Relaxed structures from a DFT study of Ag at the Σ5 (210)[001] symmetric tilt grain boundary in fcc Ir

They can include metastable forms and reference structures, such as a clean host or a free molecule. Learned potentials proposed many of the starting structures, and made any amorphous part.

A periodic cell (AgIr149), relaxed in r2SCAN with the first 25 atoms held:
150
Lattice="9.6125 4.2988 0 0 8.5976 0 0 0 26.6006" pbc="T T T"
Ir 0 0.479 1.174
Ir 1.923 4.778 1.174
Ir 5.767 4.778 1.174
Ir 3.845 9.077 1.174
Ir 7.69 9.077 1.174
Ir 0 3.017 1.84
Ir 3.845 3.017 1.84
Ir 1.923 7.316 1.84
Ir 5.767 7.316 1.84
Ir 7.69 11.615 1.84
Ir 0 2.996 24.702
Ir 3.845 2.996 24.702
Ir 1.923 7.295 24.702
Ir 5.767 7.295 24.702
Ir 7.69 11.594 24.702
Ir 0 0.45 25.368
Ir 1.923 4.749 25.368
Ir 5.767 4.749 25.368
Ir 3.845 9.048 25.368
Ir 7.69 9.048 25.368
Ir 1.922 2.208 26.577
Ir 0 6.507 26.577
Ir 3.845 6.507 26.577
Ir 7.69 6.507 26.577
Ir 5.767 10.806 26.577
Ir 1.923 1.299 2.747
Ir -0.001 5.597 2.746
Ir 3.844 5.598 2.747
Ir 7.69 5.597 2.746
Ir 5.766 9.896 2.747
Ir 1.922 3.858 3.638
Ir 5.767 3.857 3.639
Ir 3.844 8.154 3.641
Ir 7.689 8.155 3.64
Ir 9.611 12.455 3.64
Ir -0.001 2.156 4.45
Ir 3.844 2.154 4.447
Ir 1.921 6.454 4.449
Ir 5.767 6.455 4.449
Ir 7.689 10.753 4.45
Ir 3.843 4.728 5.326
Ir 7.688 4.729 5.322
Ir 1.921 9.028 5.323
Ir 5.766 9.028 5.323
Ir 9.611 9.028 5.322
Ir 1.922 3.014 6.218
Ir 5.766 3.014 6.218
Ir -0.001 7.313 6.221
Ir 3.844 7.313 6.227
Ir 7.689 7.313 6.221
Ir 0 1.307 7.002
Ir 1.919 5.605 7.002
Ir 5.768 5.605 7.002
Ir 3.843 9.904 7.006
Ir 7.687 9.905 7.002
Ir 3.844 3.892 7.898
Ir 7.692 3.888 7.911
Ir 1.923 8.184 7.908
Ir 5.764 8.184 7.908
Ir 9.609 8.187 7.911
Ir 1.923 2.166 8.774
Ir 0 6.459 8.771
Ir 3.843 6.461 8.783
Ir 7.686 6.459 8.771
Ir 5.763 10.764 8.774
Ir 1.922 4.76 9.586
Ir 5.764 4.76 9.586
Ir 9.61 4.757 9.583
Ir 3.843 9.065 9.609
Ir 7.689 9.056 9.583
Ir 3.843 3.043 10.478
Ir 1.918 7.314 10.488
Ir 5.768 7.314 10.489
Ir 9.603 7.311 10.479
Ir 7.695 11.61 10.479
Ir 1.886 1.285 11.331
Ir 5.8 9.883 11.332
Ir 3.843 5.573 11.397
Ir 7.693 5.596 11.389
Ir 9.604 9.896 11.389
Ir 1.886 3.853 12.07
Ir 5.8 3.854 12.07
Ir 3.842 8.107 12.067
Ir 7.691 8.136 12.065
Ir 9.608 12.435 12.065
Ir 0.011 2.08 13.272
Ag 3.844 2.099 13.269
Ir 1.913 6.392 13.273
Ir 5.772 6.393 13.273
Ir 7.675 10.677 13.274
Ir 1.886 3.835 14.471
Ir 5.802 3.834 14.471
Ir 3.844 8.089 14.473
Ir 7.692 8.116 14.475
Ir 9.609 12.415 14.475
Ir 3.845 5.556 15.144
Ir 1.887 1.269 15.208
Ir 7.694 5.579 15.152
Ir 5.801 9.866 15.208
Ir 9.606 9.878 15.152
Ir 3.844 3.024 16.063
Ir 1.92 7.295 16.051
Ir 5.768 7.295 16.051
Ir 9.604 7.292 16.061
Ir 7.696 11.59 16.061
Ir 3.844 9.044 16.929
Ir 1.923 4.738 16.953
Ir 5.765 4.738 16.953
Ir 9.611 4.735 16.956
Ir 7.69 9.034 16.956
Ir 1.924 2.144 17.766
Ir 0.001 6.436 17.77
Ir 3.844 6.439 17.758
Ir 7.687 6.437 17.77
Ir 5.764 10.741 17.766
Ir 3.845 3.871 18.643
Ir 7.692 3.867 18.631
Ir 1.924 8.163 18.633
Ir 5.765 8.162 18.633
Ir 9.609 8.165 18.631
Ir 0 1.283 19.537
Ir 1.919 5.581 19.538
Ir 5.768 5.581 19.537
Ir 3.844 9.88 19.533
Ir 7.688 9.881 19.537
Ir 1.923 2.99 20.321
Ir 5.767 2.989 20.321
Ir 0 7.288 20.318
Ir 3.845 7.289 20.313
Ir 7.69 7.288 20.318
Ir 3.844 4.704 21.215
Ir 7.689 4.704 21.218
Ir 1.921 9.003 21.217
Ir 5.766 9.003 21.217
Ir 9.611 9.003 21.218
Ir 0 2.131 22.091
Ir 3.845 2.129 22.093
Ir 1.922 6.43 22.092
Ir 5.768 6.43 22.092
Ir 7.69 10.729 22.091
Ir 1.922 3.832 22.901
Ir 5.767 3.832 22.901
Ir -0.001 8.13 22.899
Ir 3.845 8.128 22.898
Ir 7.69 8.13 22.9
Ir 1.923 1.275 23.792
Ir -0.001 5.573 23.793
Ir 3.844 5.573 23.792
Ir 7.69 5.573 23.793
Ir 5.766 9.872 23.792

A periodic cell (AgIr149), relaxed in r2SCAN with the first 25 atoms held:
150
Lattice="9.6125 4.2988 0 0 8.5976 0 0 0 26.6006" pbc="T T T"
Ir 0 0.479 1.174
Ir 1.923 4.778 1.174
Ir 5.767 4.778 1.174
Ir 3.845 9.077 1.174
Ir 7.69 9.077 1.174
Ir 0 3.017 1.84
Ir 3.845 3.017 1.84
Ir 1.923 7.316 1.84
Ir 5.767 7.316 1.84
Ir 7.69 11.615 1.84
Ir 0 2.996 24.702
Ir 3.845 2.996 24.702
Ir 1.923 7.295 24.702
Ir 5.767 7.295 24.702
Ir 7.69 11.594 24.702
Ir 0 0.45 25.368
Ir 1.923 4.749 25.368
Ir 5.767 4.749 25.368
Ir 3.845 9.048 25.368
Ir 7.69 9.048 25.368
Ir 1.922 2.208 26.577
Ir 0 6.507 26.577
Ir 3.845 6.507 26.577
Ir 7.69 6.507 26.577
Ir 5.767 10.806 26.577
Ir 1.922 1.304 2.747
Ir 0 5.603 2.747
Ir 3.845 5.602 2.747
Ir 7.69 5.602 2.748
Ir 5.767 9.901 2.748
Ir 1.922 3.864 3.643
Ir 5.768 3.863 3.643
Ir 0 8.163 3.644
Ir 3.845 8.163 3.644
Ir 7.689 8.162 3.643
Ir 0 2.164 4.45
Ir 3.845 2.164 4.45
Ir 1.922 6.463 4.451
Ir 5.767 6.463 4.45
Ir 7.69 10.762 4.45
Ir -0.001 4.742 5.321
Ir 3.844 4.742 5.321
Ir 7.688 4.74 5.326
Ir 1.922 9.039 5.326
Ir 5.768 9.039 5.326
Ir 1.922 3.028 6.228
Ir 5.768 3.029 6.228
Ir 0.001 7.326 6.23
Ir 3.843 7.326 6.23
Ir 7.689 7.327 6.228
Ir -0.001 1.323 7.004
Ir 1.922 5.617 7.008
Ir 5.766 5.619 7.006
Ir 3.845 9.92 7.004
Ir 7.691 9.918 7.006
Ir 0.001 3.905 7.908
Ir 3.844 3.905 7.908
Ir 7.692 3.905 7.91
Ir 1.923 8.203 7.914
Ir 5.766 8.204 7.91
Ir 1.922 2.184 8.784
Ir 0.003 6.48 8.789
Ir 3.841 6.48 8.789
Ir 7.686 6.482 8.783
Ir 5.77 10.78 8.784
Ir -0.001 0.482 9.587
Ir 1.922 4.782 9.596
Ir 5.763 4.785 9.59
Ir 3.845 9.08 9.588
Ir 7.693 9.084 9.59
Ir 3.847 3.037 10.49
Ir 1.922 7.342 10.496
Ir 5.756 7.343 10.487
Ir 9.61 7.335 10.49
Ir 7.7 11.643 10.487
Ir 1.922 1.32 11.401
Ir 0.002 5.628 11.403
Ir 3.841 5.629 11.403
Ir 7.668 5.61 11.39
Ir 5.787 9.909 11.39
Ir 1.922 3.849 12.067
Ir 5.777 3.867 12.057
Ir 0.015 8.2 12.08
Ir 3.828 8.2 12.08
Ir 7.679 8.165 12.057
Ir 3.94 2.175 13.17
Ir 9.517 6.473 13.169
Ir 1.922 6.411 13.295
Ir 5.778 6.366 13.293
Ir 7.681 10.665 13.294
Ir 5.773 3.8 14.48
Ir 1.924 3.914 14.463
Ir 3.926 8.036 14.474
Ir 7.687 8.1 14.48
Ir 9.535 12.334 14.475
Ag 1.923 1.242 14.917
Ir 3.866 5.555 15.149
Ir 7.719 5.562 15.135
Ir 5.741 9.86 15.134
Ir 9.593 9.854 15.15
Ir 1.924 7.256 16.037
Ir 0.01 3.003 16.06
Ir 3.837 3.003 16.06
Ir 5.792 7.277 16.074
Ir 7.667 11.576 16.074
Ir 5.765 4.719 16.949
Ir 9.609 4.715 16.938
Ir 3.85 9.014 16.939
Ir 7.693 9.018 16.949
Ir 1.924 4.71 16.962
Ir 1.923 2.127 17.769
Ir 0 6.425 17.757
Ir 3.846 6.425 17.757
Ir 7.697 6.416 17.76
Ir 5.762 10.715 17.76
Ir 0.004 3.852 18.637
Ir 3.844 3.852 18.637
Ir 7.693 3.855 18.635
Ir 1.923 8.155 18.614
Ir 5.768 8.154 18.635
Ir 0.003 1.271 19.526
Ir 1.923 5.574 19.543
Ir 5.768 5.571 19.537
Ir 3.841 9.868 19.526
Ir 7.69 9.87 19.537
Ir 1.924 2.985 20.325
Ir 5.772 2.982 20.305
Ir 0.003 7.281 20.31
Ir 3.845 7.281 20.311
Ir 7.688 7.281 20.305
Ir 3.849 4.7 21.219
Ir 7.69 4.701 21.22
Ir 1.922 8.999 21.213
Ir 5.768 9 21.219
Ir 9.609 9 21.219
Ir 3.847 2.125 22.094
Ir 1.923 6.427 22.091
Ir 5.768 6.425 22.091
Ir 9.611 6.424 22.094
Ir 7.691 10.724 22.092
Ir 1.923 3.824 22.889
Ir 5.768 3.826 22.897
Ir 0 8.127 22.896
Ir 3.846 8.127 22.896
Ir 7.69 8.126 22.897
Ir 1.922 1.271 23.794
Ir 0 5.573 23.794
Ir 3.845 5.573 23.794
Ir 7.689 5.572 23.793
Ir 5.768 9.871 23.792

A periodic cell (AgIr149), relaxed in r2SCAN with the first 25 atoms held:
150
Lattice="9.6125 4.2988 0 0 8.5976 0 0 0 26.6006" pbc="T T T"
Ir 0 0.479 1.174
Ir 1.923 4.778 1.174
Ir 5.767 4.778 1.174
Ir 3.845 9.077 1.174
Ir 7.69 9.077 1.174
Ir 0 3.017 1.84
Ir 3.845 3.017 1.84
Ir 1.923 7.316 1.84
Ir 5.767 7.316 1.84
Ir 7.69 11.615 1.84
Ir 0 2.996 24.702
Ir 3.845 2.996 24.702
Ir 1.923 7.295 24.702
Ir 5.767 7.295 24.702
Ir 7.69 11.594 24.702
Ir 0 0.45 25.368
Ir 1.923 4.749 25.368
Ir 5.767 4.749 25.368
Ir 3.845 9.048 25.368
Ir 7.69 9.048 25.368
Ir 1.922 2.208 26.577
Ir 0 6.507 26.577
Ir 3.845 6.507 26.577
Ir 7.69 6.507 26.577
Ir 5.767 10.806 26.577
Ir 1.922 1.295 2.745
Ir 0 5.597 2.745
Ir 3.845 5.597 2.745
Ir 7.689 5.596 2.746
Ir 5.768 9.895 2.746
Ir 1.922 3.85 3.649
Ir 5.767 3.852 3.642
Ir 0 8.152 3.643
Ir 3.845 8.152 3.643
Ir 7.69 8.151 3.642
Ir 3.846 2.149 4.446
Ir 5.767 6.449 4.449
Ir 9.611 6.448 4.447
Ir 1.922 6.451 4.45
Ir 7.69 10.748 4.449
Ir 3.848 4.724 5.321
Ir 7.689 4.725 5.32
Ir 1.922 9.023 5.327
Ir 5.768 9.024 5.321
Ir 9.608 9.024 5.321
Ir 1.922 3.009 6.214
Ir 5.771 3.006 6.234
Ir 0.001 7.305 6.229
Ir 3.844 7.305 6.229
Ir 7.687 7.305 6.234
Ir 0.003 1.294 7.012
Ir 1.922 5.597 6.996
Ir 5.767 5.595 7.002
Ir 3.841 9.891 7.012
Ir 7.69 9.893 7.003
Ir 0.003 3.873 7.903
Ir 3.843 3.873 7.903
Ir 7.692 3.876 7.905
Ir 1.923 8.175 7.928
Ir 5.767 8.175 7.906
Ir 1.922 2.15 8.77
Ir 0 6.447 8.784
Ir 3.844 6.447 8.784
Ir 7.696 6.437 8.778
Ir 5.761 10.737 8.779
Ir 1.922 4.731 9.576
Ir 5.763 4.741 9.589
Ir 9.608 4.737 9.599
Ir 3.849 9.037 9.598
Ir 7.693 9.04 9.59
Ir 0.007 3.021 10.479
Ir 3.837 3.022 10.479
Ir 1.923 7.275 10.504
Ir 5.791 7.295 10.465
Ir 7.667 11.594 10.465
Ir 3.863 5.572 11.395
Ir 7.714 5.578 11.404
Ir 5.742 9.877 11.405
Ir 9.593 9.871 11.393
Ag 1.923 1.262 11.615
Ir 5.771 3.819 12.06
Ir 1.922 3.936 12.078
Ir 3.927 8.059 12.064
Ir 7.687 8.118 12.06
Ir 9.53 12.358 12.065
Ir 1.923 6.42 13.25
Ir 5.773 6.371 13.251
Ir 7.684 10.67 13.252
Ir 3.945 2.155 13.367
Ir 9.513 6.454 13.366
Ir 1.923 3.826 14.469
Ir 5.781 3.847 14.482
Ir 7.677 8.146 14.482
Ir 0.015 8.176 14.463
Ir 3.83 8.176 14.463
Ir 1.923 1.303 15.138
Ir 0.004 5.609 15.138
Ir 3.842 5.61 15.138
Ir 7.669 5.594 15.152
Ir 5.789 9.893 15.152
Ir 3.849 3.018 16.048
Ir 1.922 7.323 16.045
Ir 9.609 7.316 16.048
Ir 5.757 7.325 16.055
Ir 7.702 11.624 16.054
Ir 1.923 4.759 16.94
Ir 5.763 4.763 16.949
Ir 7.694 9.062 16.948
Ir 0 0.461 16.951
Ir 3.845 9.058 16.951
Ir 1.922 2.163 17.755
Ir 0.004 6.458 17.752
Ir 3.841 6.458 17.752
Ir 7.687 6.46 17.757
Ir 5.77 10.758 17.757
Ir 0.001 3.883 18.633
Ir 3.845 3.883 18.633
Ir 7.692 3.884 18.631
Ir 1.923 8.182 18.627
Ir 5.766 8.183 18.631
Ir -0.001 1.3 19.535
Ir 1.922 5.594 19.531
Ir 5.766 5.596 19.533
Ir 3.844 9.897 19.535
Ir 7.691 9.895 19.533
Ir 1.923 3.004 20.311
Ir 5.769 3.004 20.311
Ir 0.002 7.302 20.309
Ir 3.844 7.302 20.31
Ir 7.69 7.303 20.311
Ir -0.001 4.718 21.218
Ir 3.845 4.718 21.219
Ir 7.689 4.717 21.214
Ir 1.922 9.016 21.214
Ir 5.768 9.015 21.214
Ir 0 2.14 22.09
Ir 3.845 2.14 22.09
Ir 1.923 6.439 22.089
Ir 5.768 6.439 22.09
Ir 7.69 10.738 22.09
Ir 1.922 3.838 22.896
Ir 5.768 3.838 22.896
Ir 0 8.137 22.895
Ir 3.845 8.137 22.895
Ir 7.689 8.137 22.896
Ir 1.922 1.28 23.792
Ir 0 5.578 23.792
Ir 3.845 5.579 23.792
Ir 7.69 5.579 23.792
Ir 5.767 9.877 23.792

A periodic cell (AgIr149), relaxed in r2SCAN with the first 25 atoms held:
150
Lattice="9.6125 4.2988 0 0 8.5976 0 0 0 26.6006" pbc="T T T"
Ir 0 0.479 1.174
Ir 1.923 4.778 1.174
Ir 5.767 4.778 1.174
Ir 3.845 9.077 1.174
Ir 7.69 9.077 1.174
Ir 0 3.017 1.84
Ir 3.845 3.017 1.84
Ir 1.923 7.316 1.84
Ir 5.767 7.316 1.84
Ir 7.69 11.615 1.84
Ir 0 2.996 24.702
Ir 3.845 2.996 24.702
Ir 1.923 7.295 24.702
Ir 5.767 7.295 24.702
Ir 7.69 11.594 24.702
Ir 0 0.45 25.368
Ir 1.923 4.749 25.368
Ir 5.767 4.749 25.368
Ir 3.845 9.048 25.368
Ir 7.69 9.048 25.368
Ir 1.922 2.208 26.577
Ir 0 6.507 26.577
Ir 3.845 6.507 26.577
Ir 7.69 6.507 26.577
Ir 5.767 10.806 26.577
Ir 1.921 1.302 2.744
Ir 0 5.603 2.746
Ir 3.845 5.604 2.746
Ir 7.69 5.603 2.746
Ir 5.768 9.9 2.744
Ir 1.921 3.862 3.642
Ir 5.769 3.862 3.642
Ir 0 8.163 3.64
Ir 3.845 8.162 3.646
Ir 7.69 8.162 3.64
Ir 3.845 2.165 4.442
Ir 1.924 6.461 4.451
Ir 5.766 6.461 4.451
Ir 9.609 6.463 4.459
Ir 7.694 10.762 4.458
Ir 0.001 4.738 5.32
Ir 3.844 4.741 5.324
Ir 7.688 4.738 5.32
Ir 1.923 9.037 5.326
Ir 5.766 9.036 5.326
Ir 1.921 3.027 6.228
Ir 5.769 3.027 6.228
Ir 3.845 7.331 6.246
Ir 7.693 7.321 6.222
Ir 9.609 11.62 6.223
Ir 1.922 5.617 7.006
Ir 5.766 5.617 7.007
Ir 9.608 5.61 7.01
Ir 3.845 9.935 6.976
Ir 7.693 9.909 7.01
Ir 3.845 3.882 7.923
Ir 7.695 3.908 7.913
Ir 1.889 8.182 7.89
Ir 5.801 8.181 7.89
Ir 9.607 8.207 7.912
Ir 1.882 2.208 8.774
Ir 3.845 6.443 8.779
Ir -0.001 6.481 8.792
Ir 7.69 6.481 8.792
Ir 5.807 10.806 8.773
Ir 0.02 0.481 9.593
Ir 1.917 4.779 9.594
Ir 5.773 4.78 9.595
Ag 3.844 9.094 9.576
Ir 7.669 9.079 9.594
Ir 3.844 3.082 10.513
Ir 1.903 7.312 10.521
Ir 5.786 7.312 10.521
Ir 9.61 7.334 10.493
Ir 7.691 11.633 10.492
Ir 3.844 5.631 11.405
Ir 7.693 5.617 11.408
Ir 9.608 9.916 11.408
Ir 1.899 1.321 11.451
Ir 5.789 9.918 11.451
Ir 1.91 3.867 12.07
Ir 5.779 3.867 12.07
Ir 3.844 8.188 12.072
Ir 7.702 8.172 12.078
Ir 9.599 12.471 12.078
Ir 0.004 2.093 13.29
Ir 3.845 2.109 13.277
Ir 1.908 6.372 13.298
Ir 5.782 6.372 13.298
Ir 7.686 10.691 13.29
Ir 1.925 3.812 14.481
Ir 5.768 3.811 14.481
Ir 3.846 8.105 14.468
Ir 7.694 8.1 14.482
Ir 9.611 12.399 14.482
Ir 1.925 1.274 15.139
Ir 3.846 5.574 15.146
Ir 7.695 5.571 15.146
Ir 5.767 9.871 15.139
Ir 9.609 9.87 15.146
Ir 0.004 2.991 16.057
Ir 3.846 2.994 16.053
Ir 1.923 7.288 16.051
Ir 5.769 7.288 16.051
Ir 7.688 11.589 16.056
Ir 0.002 0.431 16.946
Ir 1.923 4.731 16.949
Ir 5.768 4.73 16.949
Ir 3.846 9.024 16.934
Ir 7.689 9.029 16.946
Ir 1.925 2.131 17.756
Ir 0.001 6.432 17.758
Ir 3.845 6.431 17.756
Ir 7.69 6.432 17.758
Ir 5.766 10.729 17.756
Ir 0.001 3.859 18.631
Ir 3.846 3.858 18.632
Ir 7.69 3.859 18.631
Ir 1.925 8.159 18.63
Ir 5.767 8.159 18.63
Ir 1.922 5.575 19.532
Ir 5.767 5.575 19.532
Ir 9.611 5.575 19.531
Ir 3.845 9.873 19.532
Ir 7.69 9.873 19.531
Ir 1.924 2.984 20.311
Ir 5.768 2.984 20.311
Ir 0.001 7.284 20.312
Ir 3.846 7.283 20.311
Ir 7.691 7.284 20.312
Ir 0 4.702 21.216
Ir 3.845 4.702 21.216
Ir 7.69 4.702 21.216
Ir 1.922 9.001 21.215
Ir 5.767 9.001 21.215
Ir 0 2.128 22.089
Ir 3.845 2.129 22.09
Ir 1.923 6.427 22.089
Ir 5.768 6.427 22.089
Ir 7.691 10.726 22.089
Ir 1.922 3.829 22.896
Ir 5.768 3.829 22.896
Ir 0 8.128 22.896
Ir 3.845 8.128 22.896
Ir 7.69 8.128 22.896
Ir 1.922 1.274 23.791
Ir 0 5.573 23.792
Ir 3.845 5.573 23.791
Ir 7.689 5.573 23.792
Ir 5.768 9.871 23.791

A periodic cell (AgIr149), relaxed in r2SCAN with the first 25 atoms held:
150
Lattice="9.6125 4.2988 0 0 8.5976 0 0 0 26.6006" pbc="T T T"
Ir 0 0.479 1.174
Ir 1.923 4.778 1.174
Ir 5.767 4.778 1.174
Ir 3.845 9.077 1.174
Ir 7.69 9.077 1.174
Ir 0 3.017 1.84
Ir 3.845 3.017 1.84
Ir 1.923 7.316 1.84
Ir 5.767 7.316 1.84
Ir 7.69 11.615 1.84
Ir 0 2.996 24.702
Ir 3.845 2.996 24.702
Ir 1.923 7.295 24.702
Ir 5.767 7.295 24.702
Ir 7.69 11.594 24.702
Ir 0 0.45 25.368
Ir 1.923 4.749 25.368
Ir 5.767 4.749 25.368
Ir 3.845 9.048 25.368
Ir 7.69 9.048 25.368
Ir 1.922 2.208 26.577
Ir 0 6.507 26.577
Ir 3.845 6.507 26.577
Ir 7.69 6.507 26.577
Ir 5.767 10.806 26.577
Ir 1.922 1.298 2.747
Ir 0 5.597 2.747
Ir 3.845 5.598 2.747
Ir 7.689 5.598 2.747
Ir 5.768 9.896 2.748
Ir 1.921 3.856 3.643
Ir 5.767 3.856 3.643
Ir 3.844 8.155 3.643
Ir 7.689 8.154 3.643
Ir 9.611 12.453 3.643
Ir 3.844 2.155 4.45
Ir 1.922 6.453 4.451
Ir 5.766 6.453 4.451
Ir 9.611 6.453 4.452
Ir 7.689 10.752 4.452
Ir 3.844 4.728 5.324
Ir 7.689 4.728 5.324
Ir 1.921 9.027 5.325
Ir 5.766 9.027 5.325
Ir 9.611 9.027 5.324
Ir 1.921 3.01 6.228
Ir 5.766 3.01 6.228
Ir -0.001 7.31 6.227
Ir 3.844 7.31 6.228
Ir 7.688 7.31 6.228
Ir 1.921 5.601 7.006
Ir 5.766 5.601 7.006
Ir 9.61 5.601 7.008
Ir 3.844 9.899 7.006
Ir 7.689 9.899 7.008
Ir -0.001 3.883 7.91
Ir 3.844 3.882 7.909
Ir 7.688 3.883 7.91
Ir 1.923 8.183 7.911
Ir 5.765 8.183 7.911
Ir 1.923 2.157 8.784
Ir 3.843 6.457 8.784
Ir 7.688 6.457 8.783
Ir 5.764 10.754 8.784
Ir 9.611 10.756 8.783
Ir 0 0.457 9.592
Ir 1.921 4.756 9.589
Ir 5.766 4.756 9.589
Ir 3.843 9.049 9.603
Ir 7.687 9.054 9.591
Ir 0.001 3.013 10.483
Ir 3.843 3.015 10.487
Ir 1.92 7.31 10.488
Ir 5.766 7.31 10.489
Ir 7.686 11.611 10.483
Ir 1.922 1.294 11.402
Ir 3.843 5.594 11.395
Ir 7.692 5.591 11.395
Ir 5.764 9.891 11.402
Ir 9.607 9.89 11.395
Ir 1.922 3.836 12.059
Ir 5.765 3.836 12.059
Ir 3.843 8.13 12.07
Ir 7.692 8.125 12.057
Ir 9.607 12.423 12.057
Ir 0.003 2.093 13.256
Ir 3.844 2.107 13.269
Ir 1.907 6.375 13.251
Ir 5.78 6.375 13.251
Ir 7.685 10.692 13.256
Ir 1.91 3.843 14.47
Ir 5.78 3.843 14.47
Ir 7.702 8.148 14.463
Ir 3.845 8.164 14.467
Ir 9.6 12.447 14.463
Ir 1.9 1.302 15.091
Ir 3.845 5.612 15.138
Ir 7.694 5.598 15.134
Ir 5.789 9.899 15.09
Ir 9.608 9.897 15.134
Ir 3.845 3.06 16.026
Ir 1.903 7.29 16.02
Ir 5.787 7.29 16.02
Ir 9.61 7.313 16.048
Ir 7.691 11.612 16.048
Ir 0.02 0.457 16.945
Ir 1.916 4.754 16.943
Ir 5.772 4.755 16.943
Ir 7.669 9.054 16.944
Ag 3.845 9.07 16.963
Ir 0 6.456 17.749
Ir 7.69 6.456 17.749
Ir 1.882 2.183 17.767
Ir 3.844 6.418 17.762
Ir 5.807 10.781 17.767
Ir 3.845 3.858 18.618
Ir 7.694 3.884 18.628
Ir 9.607 8.183 18.628
Ir 1.89 8.158 18.651
Ir 5.801 8.158 18.651
Ir 1.922 5.591 19.532
Ir 5.766 5.591 19.532
Ir 9.608 5.585 19.53
Ir 7.693 9.884 19.529
Ir 3.844 9.91 19.564
Ir 1.921 3.001 20.311
Ir 5.769 3.001 20.312
Ir 3.845 7.305 20.293
Ir 7.694 7.295 20.317
Ir 9.609 11.594 20.317
Ir 0.001 4.713 21.22
Ir 3.844 4.715 21.216
Ir 7.688 4.713 21.22
Ir 1.923 9.012 21.215
Ir 5.765 9.011 21.214
Ir 3.845 2.14 22.099
Ir 1.924 6.435 22.09
Ir 5.766 6.435 22.09
Ir 9.608 6.437 22.082
Ir 7.694 10.736 22.082
Ir 1.921 3.836 22.898
Ir 5.769 3.835 22.898
Ir 0 8.136 22.899
Ir 3.845 8.136 22.894
Ir 7.69 8.136 22.899
Ir 1.921 1.278 23.795
Ir -0.001 5.578 23.793
Ir 3.845 5.579 23.792
Ir 7.69 5.578 23.793
Ir 5.768 9.875 23.795

A periodic cell (AgIr149), relaxed in r2SCAN with the first 25 atoms held:
150
Lattice="9.6125 4.2988 0 0 8.5976 0 0 0 26.6006" pbc="T T T"
Ir 0 0.479 1.174
Ir 1.923 4.778 1.174
Ir 5.767 4.778 1.174
Ir 3.845 9.077 1.174
Ir 7.69 9.077 1.174
Ir 0 3.017 1.84
Ir 3.845 3.017 1.84
Ir 1.923 7.316 1.84
Ir 5.767 7.316 1.84
Ir 7.69 11.615 1.84
Ir 0 2.996 24.702
Ir 3.845 2.996 24.702
Ir 1.923 7.295 24.702
Ir 5.767 7.295 24.702
Ir 7.69 11.594 24.702
Ir 0 0.45 25.368
Ir 1.923 4.749 25.368
Ir 5.767 4.749 25.368
Ir 3.845 9.048 25.368
Ir 7.69 9.048 25.368
Ir 1.922 2.208 26.577
Ir 0 6.507 26.577
Ir 3.845 6.507 26.577
Ir 7.69 6.507 26.577
Ir 5.767 10.806 26.577
Ir 1.922 1.303 2.747
Ir 0 5.601 2.747
Ir 7.69 5.601 2.747
Ir 5.768 9.9 2.748
Ir 3.845 5.598 2.758
Ir 1.922 3.861 3.639
Ir 5.768 3.861 3.639
Ir 0.001 8.162 3.642
Ir 3.845 8.163 3.643
Ir 7.689 8.162 3.642
Ir 0 2.165 4.448
Ir 1.919 6.464 4.449
Ir 5.77 6.463 4.449
Ir 7.69 10.763 4.448
Ir 3.845 2.163 4.453
Ir 3.844 4.743 5.317
Ir 7.694 4.744 5.33
Ir 1.923 9.038 5.327
Ir 5.766 9.038 5.327
Ir 9.607 9.043 5.33
Ir 1.921 3.03 6.226
Ir 5.768 3.03 6.226
Ir 3.845 7.327 6.23
Ir 7.691 7.326 6.224
Ir 9.611 11.625 6.223
Ir 0.005 1.323 7.008
Ir 1.923 5.619 7.001
Ir 5.767 5.619 7.001
Ir 3.844 9.926 7.016
Ir 7.685 9.92 7.008
Ir 3.845 3.925 7.877
Ir 7.694 3.902 7.913
Ir 1.923 8.199 7.914
Ir 5.766 8.199 7.914
Ir 9.608 8.2 7.913
Ir 1.896 2.169 8.758
Ir 3.845 6.461 8.796
Ir 7.69 6.486 8.783
Ir 5.793 10.767 8.758
Ir 9.611 10.785 8.783
Ir 1.903 4.799 9.585
Ir 5.785 4.799 9.585
Ir 9.611 4.783 9.595
Ir 3.844 9.039 9.579
Ir 7.69 9.082 9.595
Ir 0.017 3.037 10.485
Ag 3.844 3.008 10.519
Ir 1.921 7.343 10.494
Ir 5.767 7.343 10.495
Ir 7.672 11.636 10.484
Ir 1.887 1.31 11.448
Ir 3.844 5.65 11.426
Ir 7.696 5.617 11.401
Ir 5.801 9.908 11.447
Ir 9.604 9.916 11.4
Ir 1.86 3.901 12.093
Ir 5.828 3.899 12.092
Ir 3.844 8.189 12.07
Ir 7.694 8.16 12.069
Ir 9.607 12.459 12.069
Ir 1.92 6.409 13.29
Ir 5.771 6.408 13.291
Ir 9.591 6.388 13.291
Ir 7.711 10.688 13.292
Ir 3.846 2.044 13.372
Ir 1.937 3.79 14.479
Ir 5.755 3.79 14.478
Ir 3.846 8.095 14.484
Ir 7.694 8.107 14.481
Ir 9.611 12.405 14.481
Ir 0.006 5.568 15.146
Ir 3.846 5.562 15.138
Ir 7.686 5.568 15.146
Ir 1.911 1.264 15.158
Ir 5.781 9.862 15.158
Ir 3.846 2.974 16.045
Ir 1.922 7.284 16.052
Ir 5.77 7.284 16.052
Ir 9.611 7.287 16.053
Ir 7.693 11.586 16.053
Ir 1.926 4.723 16.944
Ir 5.765 4.723 16.944
Ir 9.608 4.723 16.951
Ir 3.846 9.022 16.952
Ir 7.695 9.021 16.951
Ir 1.921 2.127 17.762
Ir 0.001 6.424 17.759
Ir 3.845 6.426 17.755
Ir 7.689 6.425 17.759
Ir 5.769 10.725 17.762
Ir 0.002 3.854 18.633
Ir 3.846 3.854 18.636
Ir 7.689 3.854 18.633
Ir 1.923 8.153 18.632
Ir 5.769 8.153 18.632
Ir -0.001 1.271 19.534
Ir 1.922 5.57 19.53
Ir 5.767 5.57 19.531
Ir 3.845 9.87 19.533
Ir 7.69 9.869 19.534
Ir 1.923 2.981 20.314
Ir 5.768 2.981 20.314
Ir 0.001 7.28 20.313
Ir 3.846 7.279 20.311
Ir 7.691 7.28 20.313
Ir 0 4.699 21.216
Ir 3.845 4.7 21.219
Ir 7.689 4.699 21.217
Ir 1.922 8.998 21.216
Ir 5.767 8.998 21.216
Ir 0 2.126 22.091
Ir 3.845 2.126 22.09
Ir 1.922 6.425 22.089
Ir 5.768 6.425 22.089
Ir 7.69 10.724 22.091
Ir 1.922 3.827 22.898
Ir 5.768 3.827 22.898
Ir 0 8.126 22.897
Ir 3.845 8.126 22.896
Ir 7.69 8.127 22.897
Ir 1.922 1.272 23.792
Ir 0 5.572 23.792
Ir 3.845 5.572 23.792
Ir 7.689 5.572 23.792
Ir 5.767 9.87 23.792
